Relaxed point defects in Ti2Sc2C3 (C2/m)

Each is one defect in a periodic cell, named by the atoms that it adds and removes. Nearby atoms may have rearranged, and its site needn't be the most stable one. Unless it was free, the lattice is the bulk crystal's, which may come from another functional.

One interstitial H atom (C18HSc12Ti12, net moment 0.5 μB), relaxed in r2SCAN with the lattice free:
43
Lattice="-4.4275 -4.7098 -5.5218 8.855 0 11.0436 -1.5878 9.4195 11.0844" pbc="T T T"
C -2.478 -1.563 -1.327
Ti -1.448 -1.563 0.502
C -2.766 0.005 1.305
Sc 1.054 -3.134 2.047
Sc 1.054 0.009 2.047
Sc -4.155 1.565 2.063
Sc -1.883 0.009 3.457
C 1.937 -3.13 4.199
C 1.937 0.005 4.199
C -3.28 1.581 4.217
Ti 0.619 -1.563 5.002
Ti 0.622 1.578 5.001
Ti -4.587 3.147 5.035
C 4.409 -1.563 5.503
C -0.81 3.147 5.523
Ti 2.977 0.007 6.025
Ti -2.242 4.718 6.053
C 1.662 1.579 6.827
Sc 5.483 -1.563 7.57
Sc 0.263 3.147 7.597
Sc 2.545 1.576 8.979
Sc -2.689 6.274 9.004
C 1.156 3.147 9.739
Ti 5.049 0.007 10.523
Ti -0.175 4.718 10.536
C 3.613 1.578 11.052
C 3.613 4.716 11.052
C -1.603 6.288 11.059
Ti 7.404 1.578 11.547
Ti 2.17 3.147 11.554
Ti 2.185 6.286 11.575
C 6.076 3.147 12.354
C 0.864 4.713 12.372
C 0.855 7.857 12.372
Sc 4.7 4.73 13.106
H 3.219 3.147 13.816
Sc 6.971 3.147 14.5
Sc 1.738 4.73 14.526
Sc 1.747 7.857 14.514
C 5.574 4.713 15.261
Ti 4.253 6.286 16.058
C 2.825 4.716 16.58
C 5.291 6.291 17.894
